Relaxed structures: I-42d CuInSe2(110) on C2/m As2Te3(201)

3 cells of CuInSe2(110) on 3 of As2Te3(201), with [001] along [010]; the film is strained by +5.0% and +3.9% in the plane and −3.4% along its normal. The learned potential PET-MAD placed the film on the substrate, for up to three pairs of terminations. DFT then relaxed up to 6 Å on each side of the interface, with the rest of the substrate held and the rest of the film rigid, and the same atoms of each slab alone.

The interface (48 As, 33 Cu, 33 In, 66 Se and 72 Te atoms), relaxed in r2SCAN+rVV10:
252
Lattice="-12.0649 0 0 -6.0325 -12.8839 0 0 0 57.6" pbc="T T F"
Te -14.069 -12.171 7.076
Te -10.047 -12.171 7.076
Te -6.025 -12.171 7.076
Te -16.081 -8.785 7.634
Te -12.059 -8.785 7.634
Te -8.037 -8.785 7.634
Te -14.081 -5.152 8.334
Te -10.06 -5.152 8.334
Te -6.038 -5.152 8.334
As -12.053 -1.547 8.379
As -8.032 -1.547 8.379
As -4.01 -1.547 8.379
As -16.088 -11.185 8.919
As -12.067 -11.185 8.919
As -8.045 -11.185 8.919
As -14.078 -8.048 9.514
As -10.057 -8.048 9.514
As -6.035 -8.048 9.514
As -12.061 -4.759 10.116
As -8.04 -4.759 10.116
As -4.018 -4.759 10.116
Te -10.043 -1.137 10.122
Te -6.021 -1.137 10.122
Te -2 -1.137 10.122
Te -14.07 -10.426 10.809
Te -10.048 -10.426 10.809
Te -6.026 -10.426 10.809
Te -12.059 -7.056 11.403
Te -8.038 -7.056 11.403
Te -4.016 -7.056 11.403
Te -10.054 -3.829 12.723
Te -6.032 -3.829 12.723
Te -2.011 -3.829 12.723
Te -12.065 -0.462 13.365
Te -8.043 -0.462 13.365
Te -4.022 -0.462 13.365
As -14.076 -6.161 13.961
As -10.054 -6.161 13.961
As -6.032 -6.161 13.961
Te -16.087 -9.829 14.106
Te -12.065 -9.829 14.106
Te -8.043 -9.829 14.106
As -12.065 -2.903 14.643
As -8.043 -2.903 14.643
As -4.022 -2.903 14.643
As -16.087 -12.614 15.215
As -12.065 -12.614 15.215
As -8.043 -12.614 15.215
Te -12.065 -5.688 15.752
Te -8.043 -5.688 15.752
Te -4.022 -5.688 15.752
As -14.076 -9.356 15.897
As -10.054 -9.356 15.897
As -6.032 -9.356 15.897
Te -10.054 -2.171 16.493
Te -6.032 -2.171 16.493
Te -2.011 -2.171 16.493
Te -14.076 -11.688 17.136
Te -10.054 -11.688 17.136
Te -6.032 -11.688 17.136
Te -12.065 -8.456 18.403
Te -8.043 -8.456 18.403
Te -4.022 -8.456 18.403
Te -14.076 -5.089 19.046
Te -10.054 -5.089 19.046
Te -6.032 -5.089 19.046
As -16.087 -10.788 19.642
As -12.065 -10.788 19.642
As -8.043 -10.788 19.642
Te -12.065 -1.572 19.787
Te -8.043 -1.572 19.787
Te -4.022 -1.572 19.787
As -14.076 -7.53 20.324
As -10.054 -7.53 20.324
As -6.032 -7.53 20.324
As -12.065 -4.357 20.896
As -8.043 -4.357 20.896
As -4.022 -4.357 20.896
Te -14.076 -10.315 21.433
Te -10.054 -10.315 21.433
Te -6.032 -10.315 21.433
As -10.054 -1.099 21.578
As -6.032 -1.099 21.578
As -2.011 -1.099 21.578
Te -12.065 -6.798 22.174
Te -8.043 -6.798 22.174
Te -4.022 -6.798 22.174
Te -10.054 -3.431 22.817
Te -6.032 -3.431 22.817
Te -2.011 -3.431 22.817
Te -12.063 -0.168 24.122
Te -8.082 -0.226 24.147
Te -3.988 -0.224 24.176
Te -16.08 -9.757 24.757
Te -12.065 -9.696 24.75
Te -8.115 -9.713 24.776
Te -6.083 -6.337 25.221
Te -13.99 -6.209 25.344
As -12.092 -2.512 25.341
Te -10.08 -6.205 25.407
As -8.052 -2.53 25.417
As -4.038 -2.557 25.47
As -8.163 -12.179 25.972
As -16.079 -12.181 26.12
As -12.096 -12.132 26.071
As -14.137 -9.03 26.494
As -10.034 -8.976 26.668
As -6.028 -8.929 26.708
As -4.088 -5.606 26.88
As -7.989 -5.656 27.033
As -12.068 -5.683 27.168
Te -10.103 -2.096 27.153
Te -2.001 -2.086 27.177
Te -6.05 -2.032 27.224
Te -14.04 -11.396 27.88
Te -10.102 -11.427 27.867
Te -5.986 -11.383 28.079
Te -7.974 -7.869 28.428
Te -4.075 -7.771 28.371
Te -12.161 -7.9 28.561
Se -9.189 -5.057 30.515
Se -9.279 -1.059 30.533
Se -3.08 -0.845 30.577
In -16.572 -11.602 30.749
Se -3.142 -5.25 30.661
Se -9.298 -9.715 30.825
Se -15.13 -9.481 30.864
In -10.448 -7.289 30.868
Cu -4.29 -7.398 31.05
Cu -10.32 -3.124 31.19
Cu -10.308 -11.852 31.28
In -4.141 -2.973 31.453
Se -12.292 -11.571 32.533
Se -6.231 -7.245 32.473
Cu -7.807 -5.317 32.454
Se -12.271 -2.944 32.536
Cu -1.685 -0.914 32.544
In -7.695 -0.918 32.605
Se -6.221 -11.835 32.735
Cu -13.643 -9.521 32.724
In -7.557 -9.544 32.723
In -13.569 -5.267 32.691
Se -6.375 -3.238 32.717
Se -12.217 -7.521 32.808
Se -15.275 -9.642 34.536
Se -9.2 -5.346 34.479
Cu -4.664 -3.083 34.483
Se -3.191 -1.06 34.496
Cu -16.691 -11.687 34.587
In -10.626 -11.669 34.596
Cu -10.596 -7.364 34.633
In -4.608 -7.359 34.577
In -10.621 -3.078 34.599
Se -3.191 -5.096 34.726
Se -9.224 -0.81 34.743
Se -9.211 -9.406 34.773
Se -6.184 -11.553 36.466
Se -12.216 -7.258 36.466
Se -6.184 -2.964 36.466
In -13.635 -9.525 36.581
Cu -7.619 -9.526 36.578
Cu -13.651 -5.231 36.578
In -7.603 -5.231 36.581
Cu -7.619 -0.937 36.578
In -1.57 -0.936 36.581
Se -12.215 -11.791 36.698
Se -6.182 -7.497 36.698
Se -12.215 -3.202 36.698
Se -9.198 -9.646 38.441
Se -3.165 -5.351 38.441
Se -9.198 -1.056 38.441
In -16.651 -11.675 38.558
Cu -10.633 -11.673 38.561
In -10.619 -7.38 38.558
Cu -4.6 -7.378 38.561
Cu -10.633 -3.084 38.561
In -4.586 -3.085 38.558
Se -15.233 -9.407 38.671
Se -9.201 -5.112 38.671
Se -3.168 -0.818 38.671
Se -12.216 -11.553 40.419
Se -6.184 -7.258 40.419
Se -12.216 -2.964 40.419
Cu -13.651 -9.526 40.532
In -7.603 -9.525 40.534
In -13.635 -5.231 40.534
Cu -7.619 -5.231 40.532
In -7.603 -0.936 40.534
Cu -1.586 -0.937 40.532
Se -6.182 -11.791 40.651
Se -12.215 -7.497 40.651
Se -6.182 -3.202 40.651
Se -15.23 -9.646 42.394
Se -9.198 -5.351 42.394
Se -3.165 -1.056 42.394
Cu -16.665 -11.673 42.514
In -10.619 -11.675 42.511
Cu -10.633 -7.378 42.514
In -4.586 -7.38 42.511
In -10.619 -3.085 42.511
Cu -4.6 -3.084 42.514
Se -9.201 -9.407 42.624
Se -3.168 -5.112 42.624
Se -9.201 -0.818 42.624
Se -6.184 -11.553 44.373
Se -12.216 -7.258 44.373
Se -6.184 -2.964 44.373
In -13.635 -9.525 44.488
Cu -7.619 -9.526 44.485
Cu -13.651 -5.231 44.485
In -7.603 -5.231 44.488
Cu -7.619 -0.937 44.485
In -1.57 -0.936 44.488
Se -12.215 -11.791 44.605
Se -6.182 -7.497 44.605
Se -12.215 -3.202 44.605
Se -9.209 -9.639 46.328
Se -3.176 -5.344 46.328
Se -9.209 -1.05 46.328
In -16.675 -11.688 46.481
Cu -10.653 -11.653 46.538
Se -15.273 -9.41 46.548
In -10.643 -7.394 46.481
Cu -4.62 -7.358 46.538
Se -9.24 -5.115 46.548
Cu -10.653 -3.063 46.538
In -4.61 -3.099 46.481
Se -3.208 -0.821 46.548
Se -12.326 -11.461 48.323
Se -6.294 -7.166 48.323
Se -12.326 -2.871 48.323
In -7.577 -9.461 48.407
In -13.61 -5.167 48.407
In -7.577 -0.872 48.407
Se -6.264 -11.778 48.543
Se -12.297 -7.483 48.543
Se -6.264 -3.188 48.543
Cu -13.873 -9.433 48.551
Cu -7.841 -5.138 48.551
Cu -1.808 -0.844 48.551
In -10.158 -11.785 49.714
In -4.126 -7.491 49.714
In -10.158 -3.196 49.714
Cu -16.291 -11.616 49.773
Cu -10.259 -7.321 49.773
Cu -4.226 -3.026 49.773
Se -9.232 -9.428 50.413
Se -3.199 -5.133 50.413
Se -9.232 -0.839 50.413
Se -15.186 -9.673 50.536
Se -9.154 -5.379 50.536
Se -3.121 -1.084 50.536

The strained slab of I-42d CuInSe2(110) alone (33 Cu, 33 In and 66 Se atoms), relaxed in r2SCAN+rVV10:
132
Lattice="-12.0649 0 0 -6.0325 -12.8839 0 0 0 33.6" pbc="T T F"
Se -15.191 -9.345 6.809
Se -9.159 -5.051 6.809
Se -3.126 -0.756 6.808
Se -9.24 -9.599 6.908
Se -3.208 -5.305 6.909
Se -9.241 -1.01 6.909
Cu -10.256 -11.699 7.554
In -16.189 -11.535 7.615
Cu -4.224 -7.405 7.554
In -10.156 -7.24 7.615
Cu -10.256 -3.11 7.554
In -4.124 -2.946 7.614
Se -12.293 -11.555 8.793
Cu -13.854 -9.619 8.768
Se -6.261 -7.26 8.794
Cu -7.821 -5.321 8.769
Se -12.293 -2.966 8.793
Cu -1.79 -1.03 8.768
In -7.585 -9.568 8.916
In -13.618 -5.274 8.916
In -7.586 -0.979 8.916
Se -6.295 -11.866 9.005
Se -12.328 -7.571 9.005
Se -6.294 -3.276 9.006
Cu -16.695 -11.685 10.796
Se -15.267 -9.641 10.778
Cu -10.662 -7.39 10.796
Se -9.234 -5.346 10.778
Cu -4.629 -3.095 10.797
Se -3.202 -1.051 10.778
In -10.636 -11.651 10.857
In -4.603 -7.357 10.857
In -10.636 -3.062 10.857
Se -9.207 -9.4 11.004
Se -3.175 -5.106 11.003
Se -9.207 -0.811 11.004
Se -6.18 -11.562 12.732
Se -12.212 -7.268 12.732
Se -6.18 -2.973 12.732
In -13.631 -9.534 12.847
Cu -7.614 -9.535 12.845
Cu -13.647 -5.24 12.845
In -7.598 -5.24 12.847
Cu -7.614 -0.946 12.845
In -1.566 -0.945 12.847
Se -12.211 -11.8 12.964
Se -6.178 -7.506 12.964
Se -12.211 -3.211 12.964
Se -9.194 -9.655 14.707
Se -3.161 -5.36 14.707
Se -9.194 -1.065 14.707
In -16.647 -11.684 14.824
Cu -10.629 -11.682 14.827
In -10.615 -7.389 14.824
Cu -4.596 -7.388 14.827
Cu -10.629 -3.093 14.827
In -4.582 -3.094 14.824
Se -15.229 -9.416 14.937
Se -9.197 -5.121 14.937
Se -3.164 -0.826 14.937
Se -12.212 -11.562 16.686
Se -6.18 -7.268 16.686
Se -12.212 -2.973 16.686
Cu -13.647 -9.535 16.798
In -7.598 -9.534 16.801
In -13.631 -5.24 16.801
Cu -7.614 -5.24 16.798
In -7.598 -0.945 16.801
Cu -1.582 -0.946 16.798
Se -6.178 -11.8 16.918
Se -12.211 -7.506 16.918
Se -6.178 -3.211 16.918
Se -15.226 -9.655 18.66
Se -9.194 -5.36 18.66
Se -3.161 -1.065 18.66
Cu -16.661 -11.682 18.78
In -10.615 -11.684 18.777
Cu -10.629 -7.388 18.78
In -4.582 -7.389 18.777
In -10.615 -3.094 18.777
Cu -4.596 -3.093 18.78
Se -9.197 -9.416 18.89
Se -3.164 -5.121 18.89
Se -9.197 -0.826 18.89
Se -6.18 -11.562 20.639
Se -12.212 -7.268 20.639
Se -6.18 -2.973 20.639
In -13.631 -9.534 20.754
Cu -7.614 -9.535 20.751
Cu -13.647 -5.24 20.751
In -7.598 -5.24 20.754
Cu -7.614 -0.946 20.751
In -1.566 -0.945 20.754
Se -12.211 -11.8 20.871
Se -6.178 -7.506 20.871
Se -12.211 -3.211 20.871
Se -9.205 -9.648 22.595
Se -3.172 -5.353 22.595
Se -9.205 -1.058 22.595
In -16.671 -11.697 22.747
In -10.639 -7.403 22.747
In -4.606 -3.108 22.747
Cu -10.649 -11.662 22.804
Se -15.268 -9.419 22.815
Cu -4.616 -7.367 22.804
Se -9.236 -5.124 22.815
Cu -10.649 -3.072 22.804
Se -3.204 -0.83 22.815
Se -12.322 -11.47 24.589
Se -6.29 -7.175 24.589
Se -12.322 -2.88 24.589
In -7.573 -9.47 24.673
In -13.606 -5.176 24.673
In -7.573 -0.881 24.673
Se -6.26 -11.787 24.809
Cu -13.869 -9.442 24.817
Se -12.293 -7.492 24.809
Cu -7.837 -5.147 24.817
Se -6.26 -3.197 24.809
Cu -1.804 -0.853 24.817
In -10.154 -11.794 25.98
Cu -16.287 -11.624 26.039
In -4.122 -7.5 25.98
Cu -10.255 -7.33 26.039
In -10.154 -3.205 25.98
Cu -4.222 -3.035 26.039
Se -9.227 -9.437 26.679
Se -3.195 -5.143 26.679
Se -9.227 -0.848 26.679
Se -15.182 -9.682 26.802
Se -9.149 -5.388 26.802
Se -3.117 -1.093 26.802
